Relaxed structures: P63/mmc MgMoN2(0001) on P43212 ZnP2(001)

10 cells of MgMoN2(0001) on 3 of ZnP2(001), with [1-100] along [100]; the film is strained by +4.0% and +0.1% in the plane and −0.6% along its normal. The learned potential PET-MAD placed the film on the substrate, for up to three pairs of terminations. DFT then relaxed up to 6 Å on each side of the interface, with the rest of the substrate held and the rest of the film rigid, and the same atoms of each slab alone.

The interface (50 Mg, 50 Mo, 100 N, 48 P and 24 Zn atoms), relaxed in r2SCAN+rVV10:
272
Lattice="5.0366 0 0 0 15.1099 0 0 0 57.6" pbc="T T F"
P 3.63 1.012 6.994
P 3.63 6.048 6.994
P 3.63 11.085 6.994
Zn 2.032 4.403 7.402
Zn 2.032 9.44 7.402
Zn 2.032 14.476 7.402
P 2.632 2.392 8.344
P 2.632 7.429 8.344
P 2.632 12.465 8.344
P 0.034 0.035 8.389
P 0.034 5.072 8.389
P 0.034 10.109 8.389
P 0.971 1.59 9.587
P 0.971 6.626 9.587
P 0.971 11.663 9.587
Zn 4.339 3.268 9.734
Zn 4.339 8.305 9.734
Zn 4.339 13.342 9.734
Zn 1.743 0.682 11.587
Zn 1.743 5.718 11.587
Zn 1.743 10.755 11.587
P 3.431 4.037 11.741
P 3.431 9.074 11.741
P 3.431 14.111 11.741
P 4.995 4.94 12.935
P 4.995 9.977 12.935
P 4.995 15.014 12.935
P 2.56 2.422 12.969
P 2.56 7.459 12.969
P 2.56 12.495 12.969
P 4.124 1.519 14.163
P 4.124 6.556 14.163
P 4.124 11.592 14.163
Zn 0.775 3.2 14.317
Zn 0.775 8.237 14.317
Zn 0.775 13.273 14.317
Zn 3.2 0.775 16.178
Zn 3.2 5.812 16.178
Zn 3.2 10.848 16.178
P 1.519 4.124 16.332
P 1.519 9.161 16.332
P 1.519 14.197 16.332
P 2.422 2.56 17.526
P 2.422 7.597 17.526
P 2.422 12.633 17.526
P 4.94 4.995 17.561
P 4.94 10.032 17.561
P 4.94 15.068 17.561
P 4.071 8.423 18.723
P 4.026 3.442 18.791
P 4.038 13.512 18.768
Zn 0.676 1.758 18.908
Zn 0.716 6.75 18.927
Zn 0.666 11.831 18.856
Zn 3.268 9.265 20.699
P 1.615 10.947 20.763
Zn 3.249 14.462 20.757
P 1.545 0.974 20.935
Zn 3.256 4.321 20.862
P 1.542 5.985 20.99
P 5.017 10.14 21.948
P 2.438 12.584 21.973
P 4.99 0.133 22.184
P 2.552 7.555 22.189
P 2.464 2.497 22.252
P 4.963 5.22 22.262
P 0.865 13.494 23.138
P 1.048 8.722 23.206
P 0.884 3.534 23.293
Zn 4.273 11.846 23.345
Zn 4.589 1.727 24.032
Zn 4.742 6.907 24.088
Mg 2.228 1.25 24.927
Mg 2.374 10.318 24.918
Mg 2.473 4.309 24.983
Mg 2.338 7.374 24.992
Mg 2.452 13.343 24.999
N 4.102 1.31 25.982
N 4.13 7.266 26.019
N 1.636 2.778 26.115
N 4.116 4.298 26.124
N 1.62 5.814 26.057
N 4.081 10.361 26.128
N 1.621 11.83 26.094
N 4.1 13.335 26.149
N 1.62 14.864 26.101
N 1.626 8.842 26.159
Mo 0.762 1.272 27.319
Mo 0.749 4.289 27.315
Mo 0.764 7.317 27.329
Mo 0.738 10.337 27.329
Mo 0.736 13.353 27.319
Mo 3.295 14.863 27.341
Mo 3.3 2.794 27.352
Mo 3.301 5.789 27.352
Mo 3.297 8.837 27.359
Mo 3.285 11.842 27.381
N 4.136 1.272 28.592
N 1.604 2.778 28.622
N 4.136 4.292 28.636
N 1.603 5.802 28.61
N 4.137 7.31 28.604
N 1.604 8.82 28.636
N 4.128 10.327 28.646
N 1.586 11.847 28.626
N 4.127 13.369 28.643
N 1.601 14.874 28.612
Mg 2.444 1.269 29.935
Mg 4.968 2.78 29.944
Mg 2.441 4.29 29.942
Mg 4.969 5.801 29.944
Mg 2.445 7.312 29.94
Mg 4.966 8.824 29.95
Mg 2.436 10.335 29.947
Mg 2.437 13.359 29.941
Mg 4.966 14.868 29.942
Mg 4.962 11.848 29.952
N 0.765 1.269 31.282
N 3.284 2.78 31.282
N 0.765 4.291 31.282
N 3.284 5.802 31.282
N 0.765 7.313 31.282
N 3.284 8.824 31.282
N 0.765 10.335 31.282
N 3.284 11.846 31.282
N 0.765 13.357 31.282
N 3.284 14.868 31.282
Mo 4.127 1.269 32.567
Mo 1.608 2.78 32.567
Mo 4.127 4.291 32.567
Mo 1.608 5.802 32.567
Mo 4.127 7.313 32.567
Mo 1.608 8.824 32.567
Mo 4.127 10.335 32.567
Mo 1.608 11.846 32.567
Mo 4.127 13.357 32.567
Mo 1.608 14.868 32.567
N 0.765 1.267 33.851
N 3.283 2.778 33.851
N 0.765 4.289 33.851
N 3.283 5.8 33.851
N 0.765 7.311 33.851
N 3.283 8.822 33.851
N 0.765 10.333 33.851
N 3.283 11.844 33.851
N 0.765 13.355 33.851
N 3.283 14.866 33.851
Mg 2.446 1.268 35.176
Mg 4.965 2.779 35.176
Mg 2.446 4.29 35.176
Mg 4.965 5.801 35.176
Mg 2.446 7.312 35.176
Mg 4.965 8.823 35.176
Mg 2.446 10.334 35.176
Mg 4.965 11.845 35.176
Mg 2.446 13.356 35.176
Mg 4.965 14.867 35.176
N 4.128 1.269 36.503
N 1.61 2.78 36.503
N 4.128 4.291 36.503
N 1.61 5.802 36.503
N 4.128 7.313 36.503
N 1.61 8.824 36.503
N 4.128 10.335 36.503
N 1.61 11.846 36.503
N 4.128 13.357 36.503
N 1.61 14.868 36.503
Mo 0.768 1.268 37.786
Mo 3.286 2.779 37.786
Mo 0.768 4.29 37.786
Mo 3.286 5.801 37.786
Mo 0.768 7.312 37.786
Mo 3.286 8.823 37.786
Mo 0.768 10.334 37.786
Mo 3.286 11.845 37.786
Mo 0.768 13.356 37.786
Mo 3.286 14.867 37.786
N 4.13 1.268 39.07
N 1.611 2.779 39.07
N 4.13 4.29 39.07
N 1.611 5.801 39.07
N 4.13 7.312 39.07
N 1.611 8.823 39.07
N 4.13 10.334 39.07
N 1.611 11.845 39.07
N 4.13 13.356 39.07
N 1.611 14.867 39.07
Mg 2.448 1.268 40.397
Mg 4.966 2.779 40.397
Mg 2.448 4.29 40.397
Mg 4.966 5.801 40.397
Mg 2.448 7.312 40.397
Mg 4.966 8.823 40.397
Mg 2.448 10.334 40.397
Mg 4.966 11.845 40.397
Mg 2.448 13.356 40.397
Mg 4.966 14.867 40.397
N 0.765 1.269 41.722
N 3.284 2.78 41.722
N 0.765 4.291 41.722
N 3.284 5.802 41.722
N 0.765 7.313 41.722
N 3.284 8.824 41.722
N 0.765 10.335 41.722
N 3.284 11.846 41.722
N 0.765 13.357 41.722
N 3.284 14.868 41.722
Mo 4.127 1.269 43.007
Mo 1.608 2.78 43.007
Mo 4.127 4.291 43.007
Mo 1.608 5.802 43.007
Mo 4.127 7.313 43.007
Mo 1.608 8.824 43.007
Mo 4.127 10.335 43.007
Mo 1.608 11.846 43.007
Mo 4.127 13.357 43.007
Mo 1.608 14.868 43.007
N 0.765 1.267 44.291
N 3.283 2.778 44.291
N 0.765 4.289 44.291
N 3.283 5.8 44.291
N 0.765 7.311 44.291
N 3.283 8.822 44.291
N 0.765 10.333 44.291
N 3.283 11.844 44.291
N 0.765 13.355 44.291
N 3.283 14.866 44.291
Mg 2.45 1.27 45.621
Mg 4.961 2.78 45.627
Mg 2.45 4.292 45.621
Mg 4.961 5.802 45.627
Mg 2.45 7.314 45.621
Mg 4.961 8.824 45.627
Mg 2.45 10.336 45.621
Mg 4.961 11.846 45.627
Mg 2.45 13.358 45.621
Mg 4.961 14.868 45.627
N 1.625 2.779 46.911
N 1.625 5.801 46.911
N 1.625 8.823 46.911
N 1.625 11.845 46.911
N 1.625 14.867 46.911
N 4.118 1.268 46.953
N 4.118 4.29 46.953
N 4.118 7.312 46.953
N 4.118 10.334 46.953
N 4.118 13.356 46.953
Mo 0.787 1.264 48.187
Mo 3.271 2.776 48.246
Mo 0.787 4.286 48.187
Mo 3.271 5.798 48.246
Mo 0.787 7.308 48.187
Mo 3.271 8.82 48.246
Mo 0.787 10.329 48.187
Mo 3.271 11.842 48.246
Mo 0.787 13.352 48.187
Mo 3.271 14.864 48.246
N 1.597 2.776 49.412
N 1.597 5.798 49.412
N 1.597 8.82 49.412
N 1.597 11.842 49.412
N 1.597 14.864 49.412
N 4.153 1.266 49.488
N 4.153 4.288 49.488
N 4.153 7.31 49.488
N 4.153 10.332 49.488
N 4.153 13.353 49.488
Mg 4.994 2.779 50.635
Mg 4.994 5.801 50.635
Mg 4.994 8.823 50.635
Mg 4.994 11.845 50.635
Mg 4.994 14.867 50.635

The strained slab of P63/mmc MgMoN2(0001) alone (50 Mg, 50 Mo and 100 N atoms), relaxed in r2SCAN+rVV10:
200
Lattice="5.0366 0 0 0 15.1099 0 0 0 40.32" pbc="T T F"
Mg 2.459 1.26 7.337
Mg 2.459 4.282 7.337
Mg 2.459 7.304 7.337
Mg 2.459 10.326 7.337
Mg 2.459 13.348 7.337
N 1.639 2.771 8.441
N 1.639 5.793 8.441
N 1.639 8.815 8.441
N 1.639 11.837 8.441
N 1.639 14.859 8.441
N 4.094 1.26 8.522
N 4.094 4.282 8.522
N 4.094 7.304 8.522
N 4.094 10.326 8.522
N 4.094 13.348 8.522
Mo 0.741 1.26 9.674
Mo 3.296 2.771 9.743
Mo 0.741 4.282 9.674
Mo 3.296 5.793 9.743
Mo 0.741 7.304 9.674
Mo 3.296 8.815 9.743
Mo 0.741 10.326 9.674
Mo 3.296 11.837 9.743
Mo 0.741 13.348 9.674
Mo 3.296 14.859 9.743
N 4.138 1.26 11.014
N 1.59 2.771 10.977
N 4.138 4.282 11.014
N 1.59 5.793 10.977
N 4.138 7.304 11.014
N 1.59 8.815 10.977
N 4.138 10.326 11.014
N 1.59 11.837 10.977
N 4.138 13.348 11.014
N 1.59 14.859 10.977
Mg 2.437 1.26 12.311
Mg 4.967 2.771 12.321
Mg 2.437 4.282 12.311
Mg 4.967 5.793 12.321
Mg 2.437 7.304 12.311
Mg 4.967 8.815 12.321
Mg 2.437 10.326 12.311
Mg 4.967 11.837 12.321
Mg 2.437 13.348 12.311
Mg 4.967 14.859 12.321
N 0.763 1.26 13.655
N 3.282 2.771 13.655
N 0.763 4.282 13.655
N 3.282 5.793 13.655
N 0.763 7.304 13.655
N 3.282 8.815 13.655
N 0.763 10.326 13.655
N 3.282 11.837 13.655
N 0.763 13.348 13.655
N 3.282 14.859 13.655
Mo 4.125 1.26 14.94
Mo 1.606 2.771 14.94
Mo 4.125 4.282 14.94
Mo 1.606 5.793 14.94
Mo 4.125 7.304 14.94
Mo 1.606 8.815 14.94
Mo 4.125 10.326 14.94
Mo 1.606 11.837 14.94
Mo 4.125 13.348 14.94
Mo 1.606 14.859 14.94
N 0.763 1.258 16.224
N 3.281 2.769 16.224
N 0.763 4.28 16.224
N 3.281 5.791 16.224
N 0.763 7.302 16.224
N 3.281 8.813 16.224
N 0.763 10.324 16.224
N 3.281 11.835 16.224
N 0.763 13.346 16.224
N 3.281 14.857 16.224
Mg 2.444 1.259 17.55
Mg 4.963 2.77 17.55
Mg 2.444 4.281 17.55
Mg 4.963 5.792 17.55
Mg 2.444 7.303 17.55
Mg 4.963 8.814 17.55
Mg 2.444 10.325 17.55
Mg 4.963 11.836 17.55
Mg 2.444 13.347 17.55
Mg 4.963 14.858 17.55
N 4.126 1.26 18.877
N 1.608 2.771 18.877
N 4.126 4.282 18.877
N 1.608 5.793 18.877
N 4.126 7.304 18.877
N 1.608 8.815 18.877
N 4.126 10.326 18.877
N 1.608 11.837 18.877
N 4.126 13.348 18.877
N 1.608 14.859 18.877
Mo 0.766 1.259 20.16
Mo 3.284 2.77 20.16
Mo 0.766 4.281 20.16
Mo 3.284 5.792 20.16
Mo 0.766 7.303 20.16
Mo 3.284 8.814 20.16
Mo 0.766 10.325 20.16
Mo 3.284 11.836 20.16
Mo 0.766 13.347 20.16
Mo 3.284 14.858 20.16
N 4.128 1.259 21.443
N 1.609 2.77 21.443
N 4.128 4.281 21.443
N 1.609 5.792 21.443
N 4.128 7.303 21.443
N 1.609 8.814 21.443
N 4.128 10.325 21.443
N 1.609 11.836 21.443
N 4.128 13.347 21.443
N 1.609 14.858 21.443
Mg 2.446 1.26 22.771
Mg 4.964 2.77 22.771
Mg 2.446 4.281 22.771
Mg 4.964 5.792 22.771
Mg 2.446 7.303 22.771
Mg 4.964 8.814 22.771
Mg 2.446 10.325 22.771
Mg 4.964 11.836 22.771
Mg 2.446 13.347 22.771
Mg 4.964 14.858 22.771
N 0.763 1.26 24.095
N 3.282 2.771 24.095
N 0.763 4.282 24.095
N 3.282 5.793 24.095
N 0.763 7.304 24.095
N 3.282 8.815 24.095
N 0.763 10.326 24.095
N 3.282 11.837 24.095
N 0.763 13.348 24.095
N 3.282 14.859 24.095
Mo 4.125 1.26 25.381
Mo 1.606 2.771 25.381
Mo 4.125 4.282 25.381
Mo 1.606 5.793 25.381
Mo 4.125 7.304 25.381
Mo 1.606 8.815 25.381
Mo 4.125 10.326 25.381
Mo 1.606 11.837 25.381
Mo 4.125 13.348 25.381
Mo 1.606 14.859 25.381
N 0.763 1.258 26.665
N 3.281 2.769 26.665
N 0.763 4.28 26.665
N 3.281 5.791 26.665
N 0.763 7.302 26.665
N 3.281 8.813 26.665
N 0.763 10.324 26.665
N 3.281 11.835 26.665
N 0.763 13.346 26.665
N 3.281 14.857 26.665
Mg 2.449 1.261 27.995
Mg 4.959 2.771 28
Mg 2.449 4.283 27.995
Mg 4.959 5.793 28
Mg 2.449 7.305 27.995
Mg 4.959 8.815 28
Mg 2.449 10.327 27.995
Mg 4.959 11.837 28
Mg 2.449 13.349 27.995
Mg 4.959 14.859 28
N 4.116 1.259 29.326
N 1.623 2.77 29.285
N 4.116 4.281 29.326
N 1.623 5.792 29.285
N 4.116 7.303 29.326
N 1.623 8.814 29.285
N 4.116 10.325 29.326
N 1.623 11.836 29.285
N 4.116 13.347 29.326
N 1.623 14.858 29.285
Mo 0.785 1.255 30.56
Mo 3.269 2.767 30.62
Mo 0.785 4.277 30.56
Mo 3.269 5.789 30.62
Mo 0.785 7.299 30.56
Mo 3.269 8.811 30.62
Mo 0.785 10.321 30.56
Mo 3.269 11.833 30.62
Mo 0.785 13.343 30.56
Mo 3.269 14.855 30.62
N 1.595 2.767 31.786
N 1.595 5.789 31.786
N 1.595 8.811 31.786
N 1.595 11.833 31.786
N 1.595 14.855 31.786
N 4.151 1.256 31.862
N 4.151 4.279 31.862
N 4.151 7.301 31.862
N 4.151 10.323 31.862
N 4.151 13.344 31.862
Mg 4.992 2.77 33.008
Mg 4.992 5.792 33.008
Mg 4.992 8.814 33.008
Mg 4.992 11.836 33.008
Mg 4.992 14.858 33.008
